SrLu2F8 (C2/m)

This crystal was built from SrY2F8 (C2/m; itself a constructed crystal) by replacing Y by Lu.

VASP relaxed the cell in HSE06, with PBE PAW potentials (F, Sr_sv, Lu), a 520 eV cutoff, Gaussian smearing of 0.02 eV, 25% exact exchange screened at 0.2 1/Å, and energies, forces and stresses corrected to twice the k-points along each axis by r2SCAN's change. A copy was also relaxed with r2SCAN (VASP) and the machine-learned potential PET-MAD-S 1.6.

Computing times, on virtual CPUs of a shared Intel Xeon server
Method | k-points | One run
HSE06 (VASP) | 2×2×3 | not given
r2SCAN (VASP) | 5×5×6 | not given
MS2 (GPAW) | 5×5×6 | 8.1 min on 8 CPUs
TASK (VASP) | 5×5×6 | not given
PET-MAD-S 1.6 | n/a | under 1 s on 1 CPU
One run is the wall time to compute the 11-atom cell from scratch, at fixed geometry with those k-points, plus any analysis of its bands, orbitals and charges, which differs between methods. Semilocal runs correct the energies, forces and stresses of HSE06 (VASP) for a coarse k-mesh, and a single run's time leaves them out.

Optical values are for the mean permittivity over polarisations, from direct transitions, broadened by 0.1 eV or more, and lack excitons, local fields and phonons. They have a k-mesh of their own (8×8×10), which can leave them a few per cent off. For HSE06 they come from its own bands, often on a coarser mesh. The onset of absorption is not the band gap. In tests on known crystals, it was typically 23% too low in PBEsol and 8% too low in r2SCAN, but 9% too high with the hybrid HSE06. In tests on transparent crystals, the index at 589 nm was typically 11% too high in PBEsol and 6% too high in r2SCAN, and 3 or 4% off with the hybrid HSE06. The HSE06 k-mesh is coarse, which can put its gap about 0.1 eV off.

The crystal is monoclinic (C2/m). Its primitive cell in extended XYZ format, in Å:
11
Lattice="3.4261 -5.0906 0.0025 3.4261 5.0906 0.0025 -0.8059 0 4.1108" pbc="T T T"
F 3.426 -2.539 0.002
F 3.426 2.539 0.002
F 2.45 0 0.879
F 3.597 0 3.236
F 0.833 1.397 2.346
F 5.213 -1.397 1.77
F 5.213 1.397 1.77
F 0.833 -1.397 2.346
Sr 0 0 0
Lu 3.023 -1.81 2.058
Lu 3.023 1.81 2.058

Property | HSE06 | r2SCAN | PET-MAD-S 1.6
Band gap (eV) | 9.26 | 7.44 | n/a
Formation energy (eV/atom) | −4.208 | −4.378 | −4.391
Volume per atom (Å³) | 13.04 | 12.77 | 12.66
Onset of strong absorption (10 per μm), in eV | 10.70 | 8.52 | n/a
Reflectance at 589 nm (%) | 4.1 | 5.0 | n/a

In HSE06 the gap is indirect; the valence edge is mainly F p; the conduction edge is mainly Lu s, Lu d and F s.

At 0 K, PET-MAD-S 1.6 finds no imaginary vibration in a supercell of 22 atoms.